Relaxed structures: amorphous Ta50Bi20Pb15Ti15 oxide

A learned potential made each cell by melting and quenching, and DFT then relaxed it at 0 K.

A cell of the glass, with its volume free (Bi7O68Pb5Ta17Ti5), relaxed in r2SCAN+rVV10:
102
Lattice="11.4076 0 0 0 11.4076 0 0 0 11.4076" pbc="T T T"
Ta 1.258 6.259 0.01
O 7.047 1.49 0.22
O 0.879 4.395 0.225
Ta 8.607 9.27 0.234
O 4.185 9.463 0.236
Ta 7.744 6.173 0.404
O 3.032 6.396 0.355
O 6.639 4.263 0.561
O 10.397 9.537 0.75
Ti 3.286 10.88 0.918
Pb 3.181 3.214 1.151
O 7.246 10.209 1.151
O 0.345 7.245 1.314
O 1.786 9.788 1.291
O 8.615 7.573 1.408
O 4.833 0.362 1.587
Bi 4.647 7.549 1.576
O 2.083 1.184 1.8
Pb 9.556 2.621 1.836
O 8.526 5.021 1.878
Ta 6.724 0.619 2.005
O 6.494 6.336 2.174
Ta 0.354 8.925 2.302
O 6.686 2.487 2.544
O 8.664 0.573 2.632
O 4.676 4.293 2.566
Ta 6.684 4.381 2.697
O 0.017 10.863 2.848
O 5.025 9.206 3.128
O 0.066 2.398 3.242
O 2.353 4.138 3.174
O 10.242 8.506 3.38
Ta 1.328 0.77 3.486
O 10.891 5.095 3.525
Bi 9.213 6.465 3.463
O 3.587 6.785 3.494
O 1.481 8.353 3.744
O 2.859 11.068 3.813
O 6.241 0.151 3.858
O 8.118 4.122 4.074
Ta 0.73 3.941 4.238
Ta 3.839 5.016 4.241
Bi 9.569 10.72 4.227
Ta 4.61 10.463 4.405
O 5.864 5.004 4.47
O 2.054 2.067 4.772
O 1.719 5.631 5.09
O 0.02 0.283 5.165
Ta 2.467 7.586 5.197
Pb 5.911 7.627 5.442
O 3.651 9.053 5.463
O 4.524 0.795 5.665
O 6.63 2.421 5.715
O 8.155 6.19 5.723
O 8.528 0.397 5.835
O 3.704 3.843 5.78
Ta 7.323 4.141 5.846
O 5.986 10.127 5.84
O 3.949 6.405 5.888
Ta 6.707 0.518 6.131
O 0.265 3.583 6.05
Ti 3.341 2.041 6.156
O 1.325 7.858 6.712
O 9.733 8.514 6.657
O 5.958 4.78 6.994
Bi 11.361 1.195 7.073
O 8.706 3.864 7.104
Ti 8.636 7.139 7.173
Bi 0.752 5.359 7.324
O 2.114 1.262 7.378
O 7.062 8.062 7.512
O 4.168 2.596 7.888
O 6.785 0.594 7.968
Ta 4.384 4.663 8.059
O 9.982 6.192 8.094
Bi 11.258 8.675 8.136
O 2.511 4.755 8.335
O 0.171 10.792 8.258
O 7.595 5.925 8.646
O 4.693 6.618 8.557
O 4.119 11.114 8.58
O 10.855 3.864 8.935
Ta 8.987 4.588 8.926
Ta 3.382 1.295 9.16
Ta 6.299 7.334 9.21
Pb 3.404 9.136 9.467
O 5.683 9.081 9.491
O 7.773 3.21 9.557
O 5.135 4.227 9.685
O 0.933 6.899 9.749
O 1.746 2.236 9.842
Bi 6.455 11.181 9.905
O 8.575 10.416 10.148
O 4.814 1.795 10.309
Ti 0.324 3.142 10.383
O 8.077 7.794 10.441
Ti 6.347 3.042 10.646
O 2.681 0.047 10.698
O 9.088 5.254 10.755
Pb 0.205 11.222 10.812
O 5.998 6.646 11.044
O 10.715 1.95 11.197

A cell of the glass, with its volume free (Bi7O68Pb5Ta17Ti5), relaxed in r2SCAN+rVV10:
102
Lattice="11.5307 0 0 0 11.5307 0 0 0 11.5307" pbc="T T T"
O 3.832 9.743 0.149
Pb 3.595 3.497 0.215
O 6.354 2.999 0.265
O 7.751 8.627 0.302
O 11.519 11.24 0.349
Ta 8.562 6.713 0.438
Bi 11.109 9.054 0.427
Pb 5.808 0.519 0.558
O 1.528 2.307 0.592
O 10.251 6.789 1.112
O 1.905 5.033 1.222
Bi 8.316 2.755 1.298
Ta 0.487 3.791 1.466
Ta 0.619 0.85 1.618
O 10.758 2.232 1.681
O 1.232 8.879 1.688
Ta 3.008 9.477 1.74
O 2.375 11.45 1.925
O 3.603 7.62 2.043
O 7.628 6.711 2.1
Bi 6.12 8.23 2.083
O 4.534 4.825 2.271
O 4.671 2.004 2.428
O 7.53 1.002 2.455
O 10.294 9.194 2.684
O 7.171 3.677 2.994
O 4.33 9.941 3.035
O 1.528 2.72 3.132
O 11.373 4.601 3.082
Bi 2.736 6.028 3.084
O 11.468 0.177 3.258
Ta 5.391 3.622 3.365
O 6.869 9.918 3.355
Pb 10.27 6.782 3.733
Bi 3.422 0.888 3.822
Ta 7.302 0.177 4.075
Ta 10.666 10.218 4.14
O 1.008 7.278 4.192
O 5.701 7.827 4.262
O 5.351 0.099 4.557
Ta 0.687 3.593 4.695
O 9.092 11.292 4.711
O 4.335 2.682 4.828
O 5.231 4.936 4.921
Ta 5.251 9.632 4.889
O 0.73 9.774 5.022
O 7.313 1.72 5.221
O 3.417 7.073 5.158
O 9.633 8.9 5.323
O 3.345 9.776 5.306
O 0.008 2.147 5.478
O 10.981 4.904 5.542
Ta 1.998 8.346 5.466
O 2.273 4.083 5.642
Ti 5.232 6.61 5.791
O 6.906 10.231 5.902
Ta 4.071 3.787 6.429
O 6.833 6.651 6.61
Ta 8.801 10.085 6.584
O 5.116 8.643 6.673
Ti 7.53 2.1 6.969
O 5.807 2.971 7.039
O 8.859 3.294 6.994
Ti 10.09 4.635 7.078
O 10.504 10.748 7.073
O 4.305 5.547 7.21
O 1.551 7.925 7.21
O 8.227 0.353 7.479
O 9.422 6.234 7.466
Pb 0.147 1.107 7.712
O 3.416 2.498 7.682
O 5.102 0.084 7.78
O 8.455 8.81 7.907
Ti 7.795 6.782 8.154
Ta 5.461 9.754 8.243
O 1.351 10.695 8.243
O 11.369 4.187 8.329
Bi 0.076 8.935 8.441
Ta 4.995 1.836 8.678
O 7.262 5.202 8.907
O 6.979 1.846 8.967
O 6.361 8.102 9.027
O 3.867 9.5 9.067
O 10.014 1.44 9.38
Pb 3.836 6.628 9.366
O 5 3.658 9.534
Ta 8.49 0.512 9.59
O 6.748 10.533 9.589
O 0.145 6.794 9.702
O 2.347 4.864 9.912
Ta 0.501 5.055 9.865
O 8.674 7.243 10.022
Ti 7.891 9.012 10.016
O 9.271 10.269 9.964
Bi 2.436 10.819 10.084
O 4.363 1.173 10.299
O 1.175 9.109 10.374
Ta 6.44 4.491 10.475
O 5.437 5.89 11.061
O 8.03 0.975 11.353
O 11.128 4.345 11.387
O 8.164 4.907 11.491

A cell of the glass, with its volume free (Bi7O68Pb5Ta17Ti5), relaxed in r2SCAN+rVV10:
102
Lattice="11.4088 0 0 0 11.4088 0 0 0 11.4088" pbc="T T T"
O 9.505 11.388 0.045
O 1.812 4.175 0.322
O 9.865 4.302 0.561
O 3.802 11.267 0.592
O 0.202 2.099 0.702
O 5.433 3.993 0.687
O 0.293 6.037 0.819
O 8.325 1.921 1.015
Ta 9.457 6.132 0.973
O 3.358 6.42 0.958
Bi 5.596 7.034 0.95
Ta 6.274 2.397 1.507
Ta 0.179 4.058 1.48
Ta 10.058 1.265 1.562
O 2.168 9.166 1.58
O 7.734 6.008 1.665
O 9.923 7.875 1.849
O 6.393 0.433 1.897
Bi 3.577 4.404 1.88
O 4.549 2.064 2.225
Ta 4.519 11.359 2.357
O 4.529 9.375 2.541
O 5.319 5.717 2.749
O 10.317 2.709 2.759
O 10.352 5.486 2.779
O 9.897 11.272 2.781
O 6.967 3.444 2.911
Bi 8.673 9.413 2.962
O 2.768 0.321 3.066
O 1.178 4.152 3.073
O 1.401 7.204 3.237
Ta 2.906 8.394 3.237
Ti 10.999 7.16 3.494
Ta 7.032 5.344 3.809
O 7.663 7.107 4.143
O 10.108 8.733 4.314
O 2.158 9.604 4.304
O 4.889 11.342 4.312
Pb 8.298 2.015 4.459
O 3.977 7.552 4.7
O 8.492 4.348 4.799
Bi 11.037 4.294 4.844
Ti 2.887 11.404 4.871
O 7.367 10.07 5.007
Pb 3.803 4.203 5.118
O 11.019 6.414 5.137
O 2.742 1.739 5.344
O 5.997 5.018 5.284
Ta 6.01 11.021 5.901
O 6.451 1.365 6.041
O 1.511 4.046 5.987
Pb 8.081 8.053 6.156
O 1.563 10.978 6.246
Bi 0.111 9.234 6.386
O 4.049 10.726 6.417
O 0.03 1.824 6.626
Ta 3.914 7.467 6.59
O 8.914 2.191 6.734
O 2.282 8.484 6.716
Ta 1.789 2.41 6.907
O 3.375 5.757 6.963
O 5.817 7.312 7.037
O 3.868 3.149 7.083
Bi 7.885 4.075 7.2
O 10.008 10.764 7.19
O 9.971 4.667 7.641
O 6.206 10.392 7.746
Ta 10.052 1.083 7.796
Ta 2.683 10.246 7.813
O 10.455 7.748 7.933
O 2.543 0.926 8.162
O 8.074 6.258 8.176
O 4.096 8.724 8.191
Pb 4.897 1.521 8.368
O 5.456 4.923 8.44
O 0.952 9.812 8.447
O 1.836 3.415 8.621
Ti 3.474 4.416 8.551
Ti 6.398 6.548 8.707
Ta 10.132 6.17 8.796
O 8.474 1.004 9.075
O 11.195 1.306 9.287
O 7.534 3.695 9.398
Ta 5.481 9.609 9.429
O 6.668 8.201 9.511
O 3.709 10.68 9.489
O 0.416 5.872 9.583
O 3.113 5.799 9.696
O 4.256 3.218 9.784
Ti 5.978 4.045 10.178
Pb 10.996 9.493 10.215
Bi 1.617 1.66 10.308
O 9.364 6.663 10.543
O 6.656 10.707 10.533
O 6.124 5.928 10.565
O 1.704 8.142 10.642
Ta 7.854 0.715 10.762
O 6.375 2.009 10.935
Ta 1.767 6.266 10.942
O 1.306 10.888 10.896
O 4.477 8.769 10.958
Ta 2.797 9.761 11.361

A cell of the glass, with its volume free (Bi6O64Pb5Ta16Ti5), relaxed in r2SCAN+rVV10:
96
Lattice="11.1209 0 0 0 11.1209 0 0 0 11.1209" pbc="T T T"
O 3.901 3.249 0.019
Ti 3.292 7.451 0.269
Ta 5.715 3.392 0.686
O 1.182 3.154 0.86
O 4.94 6.78 0.929
O 2.747 0.797 0.969
O 9.302 1.904 0.956
O 10.652 7.218 1.016
O 3.726 9.17 0.977
Ta 4.366 10.876 1.016
Pb 10.32 4.491 1.09
O 7.828 6.616 1.052
O 2.256 6.678 1.473
Ta 2.727 2.706 1.7
O 4.816 1.836 1.898
Bi 8.681 8.392 1.869
O 10.593 0.027 2.031
O 5.893 10.643 2.201
O 6.385 4.237 2.335
O 3.577 4.238 2.438
O 1.265 9.081 2.641
Ta 0.809 7.2 2.706
Ta 9.286 1.339 2.815
O 9.299 3.354 3.046
O 0.407 5.309 3.004
O 7.297 1.931 3.131
Bi 4.835 5.64 3.337
O 2.122 1.995 3.413
Ta 5.669 0.95 3.48
O 10.098 7.719 3.485
O 8.421 10.765 3.47
O 7.599 8.28 3.844
O 3.924 11.016 3.777
Ta 7.704 3.849 4.013
Bi 11.045 10.117 3.96
O 8.311 5.594 4.112
O 10.44 1.368 4.271
O 1.668 7.121 4.436
O 4.593 2.185 4.593
Ta 2.811 1.067 4.935
O 5.891 4.407 4.862
Ta 7.685 9.852 5.036
O 3.47 5.063 5.079
Bi 1.17 5.152 5.113
Ti 8.899 7.06 5.114
O 6.406 0.412 5.169
Pb 3.74 9.025 5.254
O 1.479 10.932 5.25
O 8.162 2.885 5.581
O 9.143 8.873 5.817
O 6.098 9.136 5.898
Ta 4.383 3.627 6.013
O 10.344 6.329 5.996
O 2.712 2.582 6.171
O 8.521 0.097 6.295
O 7.452 6.881 6.384
O 3.706 11.019 6.529
Pb 10.385 1.992 6.614
Ta 7.121 1.374 6.902
O 5.867 2.814 6.92
O 4.469 7.26 6.956
O 1.676 6.134 7.314
O 11.021 4.058 7.369
Ta 6.284 7.882 7.503
O 4 4.508 7.752
Ta 10.747 5.812 7.962
Ti 3.346 6.225 7.973
Pb 9.805 9.848 8.034
O 6.188 0.336 8.097
O 8.373 2.028 8.187
O 7.651 9.05 8.32
O 10.853 7.832 8.41
O 8.967 5.847 8.451
Ta 3.976 11.058 8.453
O 3.982 1.764 8.65
O 5.094 9.276 8.558
Bi 7.352 4.537 8.725
O 6.402 6.699 9.039
O 2.329 10.749 9.194
Pb 2.492 3.191 9.275
Ti 6.659 10.028 9.628
O 3.399 6.544 9.74
O 10.592 1.202 9.815
O 0.275 5.795 9.828
O 8.006 0.034 10.082
O 8.825 3.703 10.074
Ta 8.824 1.8 10.244
Ta 0.135 7.701 10.329
O 5.034 11.03 10.425
O 10.284 9.363 10.51
O 1.777 8.437 10.572
O 6.292 4.839 10.713
O 6.675 8.715 10.918
O 6.815 2.216 10.997
Ti 6.449 6.851 11.041
Bi 0.65 10.945 11.073

A cell of the glass, with its volume free (Bi7O68Pb5Ta17Ti5), relaxed in r2SCAN+rVV10:
102
Lattice="11.3877 0 0 0 11.3877 0 0 0 11.3877" pbc="T T T"
O 6.806 5.158 0.122
O 10.989 1.755 0.227
O 5.305 2.782 0.186
O 3.725 4.604 0.175
O 4.72 7.594 0.305
O 7.944 8.875 0.331
O 6.475 0.04 0.483
Ta 4.708 0.691 0.467
O 9.798 5.083 0.527
Bi 1.312 4.688 0.582
O 3.74 10.56 0.727
Ta 8.097 4.219 0.959
Ta 9.979 9.469 0.987
O 8.415 2.218 1.103
O 0.649 6.596 1.544
Bi 6.442 7.152 1.579
O 0.102 10.413 1.672
Ta 4.553 3.703 1.8
Pb 3.13 8.714 1.914
Ti 10.37 6.055 2.04
O 9.783 7.91 1.984
O 4.377 1.617 2.111
O 2.568 3.645 2.174
O 6.543 3.514 2.414
O 0.011 4.333 2.416
O 4.751 5.616 2.423
O 8.294 5.407 2.467
O 9.197 10.597 2.53
O 5.429 8.806 2.554
Bi 7.54 0.603 2.882
Ti 10.931 0.279 2.969
O 0.816 1.632 3.001
Ta 1.2 3.387 3.657
O 9.388 1.375 3.917
O 4.52 3.607 3.916
O 10.071 6.284 4.001
O 7.32 7.556 4.016
Ti 6.392 3.558 4.305
O 2.242 5.165 4.262
O 4.049 7.443 4.308
Ta 4.113 5.592 4.355
O 7.116 10.316 4.415
O 0.027 10.766 4.363
O 6.423 1.664 4.547
Ta 5.683 9.012 4.507
Pb 9.141 9.13 4.461
Bi 3.062 0.685 4.564
Ta 8.24 5.918 4.597
Pb 0.79 7.131 4.593
O 4.26 10.197 4.639
O 8.257 3.871 4.756
O 6.179 5.387 4.774
O 11.064 3.593 4.865
O 2.136 2.672 5.172
Ta 9.707 2.507 5.583
O 0.07 8.846 6.057
O 4.315 1.271 6.219
O 10.891 1.22 6.253
Ti 6.146 1.578 6.32
O 3.964 5.509 6.35
O 8.566 6.374 6.309
O 5.584 8.288 6.251
O 2.023 11.091 6.252
Ta 0.108 10.702 6.446
O 6.06 3.363 6.497
O 0.381 6.065 6.518
O 9.418 10.483 6.605
O 8.162 1.553 6.673
Pb 3.401 8.041 6.769
Pb 1.798 4.134 7.042
O 9.737 3.617 7.216
O 6.345 11.258 7.289
Bi 10.424 7.327 7.592
Bi 5.594 5.239 7.673
Ta 8.133 11.282 7.753
Bi 3.426 0.266 8.055
O 1.854 1.72 8.325
O 0.293 10.365 8.282
O 4.257 3.949 8.724
O 0.875 7.745 8.749
O 4.375 7.06 8.804
O 3.015 9.523 8.846
O 8.141 9.655 8.877
Ta 9.991 3.995 9.021
O 9.802 5.79 9.065
O 10.353 1.642 9.205
O 7.856 0.693 9.548
O 0.396 3.788 9.514
Ta 1.099 9.267 9.755
O 4.267 1.219 10.04
Ta 0.858 1.614 9.965
O 5.616 9.627 9.991
Ta 4.148 8.374 10.086
Ti 3.931 3.201 10.323
O 8.658 3.369 10.3
O 1.352 11.265 10.373
Ta 7.363 10.19 10.525
O 10.905 8.97 10.805
Ta 9.271 1.516 10.89
O 2.23 2.597 10.924
O 2.381 8.401 10.973
O 9.146 11.017 11.336

A cell of the glass, with its volume free (Bi7O68Pb5Ta17Ti5), relaxed in r2SCAN+rVV10:
102
Lattice="11.4786 0 0 0 11.4786 0 0 0 11.4786" pbc="T T T"
O 10.676 0.788 0.016
Ta 11.408 4.807 0.001
O 8.084 0.713 0.056
Ta 9.199 2.253 0.228
O 1.55 3.441 0.437
O 4.506 3.718 0.763
O 1.166 7.994 0.751
O 5.333 10.665 0.768
O 9.67 7.569 1.185
O 7.684 2.854 1.319
O 4.17 6.266 1.316
O 1.217 1.093 1.393
O 10.111 3.631 1.529
O 0.193 5.702 1.654
O 6.775 5.599 1.794
Ta 11.066 0.248 2.024
O 3.809 1.506 1.96
Ti 11.354 8.03 1.984
O 10.85 9.891 1.969
Ti 2.464 2.696 2.053
O 9.463 1.261 2.199
Ta 5.104 4.966 2.222
Pb 6.974 10.746 2.221
Pb 3.301 8.038 2.738
O 3.165 10.34 2.712
Pb 8.018 7.003 2.877
Ta 8.403 2.885 3.094
O 0.836 3.559 3.063
O 3.327 3.982 3.054
Ta 10.798 4.79 3.243
O 5.87 8.75 3.253
O 6.533 3.306 3.51
O 8.836 4.809 3.473
O 10.587 6.822 3.468
O 0.989 8.254 3.502
Ta 3.696 0.34 3.554
O 0.001 0.565 3.827
O 2.248 1.638 3.848
O 5.56 0.464 3.911
O 4.825 5.563 4.058
O 8.01 1.46 4.319
O 10.257 2.994 4.266
Ta 0.583 2.313 4.696
O 2.233 6.221 4.791
Ta 3.519 4.388 4.984
Ta 0.406 7.167 5.013
O 11.208 5.293 5.134
Ta 5.961 8.462 5.08
Ta 6.391 2.109 5.177
O 4.551 2.841 5.308
O 7.744 9.42 5.265
O 4.047 8.088 5.415
O 3.295 11.04 5.396
O 1.842 3.581 5.548
O 6.729 6.875 5.519
O 10.494 8.316 5.702
O 1.732 8.604 6.004
Bi 0.349 10.776 6.143
O 7.292 3.367 6.168
O 0.364 1.482 6.368
Bi 8.328 5.266 6.381
Ta 2.83 6.893 6.622
Ta 8.98 9.07 6.643
O 5.43 9.644 6.584
O 6.224 0.895 6.714
O 3.819 5.292 6.732
Ta 3.329 9.77 6.795
O 1.032 6.478 7.124
O 10.054 10.483 7.329
O 8.648 7.463 7.51
O 1.836 10.602 7.687
Ti 6.1 10.986 7.803
Pb 0.276 4.38 7.906
O 3.478 8.07 7.974
O 7.589 9.734 8.017
O 7.043 5.296 8.094
O 9.527 4.685 8.185
O 4.258 10.826 8.308
Bi 3.31 1.581 8.516
Bi 6.5 7.667 8.5
O 4.349 3.227 9.449
O 6.465 0.057 9.525
O 1.447 1.618 9.534
Ta 8.123 4.918 9.659
Bi 8.603 10.996 9.844
O 5.55 8.929 9.942
O 10.708 8.408 10.041
O 7.794 6.889 10.059
Bi 1.397 8.115 10.125
O 8.399 3.017 10.155
O 0.956 5.665 10.196
O 3.994 0.826 10.398
O 6.447 4.57 10.538
Pb 4.262 5.291 10.468
O 10.883 3.095 10.62
Ta 4.566 10.404 10.591
O 9.715 5.517 10.846
O 2.895 9.636 10.81
Ti 9.259 7.822 10.907
Bi 5.688 2.383 10.981
Ti 0.777 1.877 11.113
O 8.298 9.35 11.08
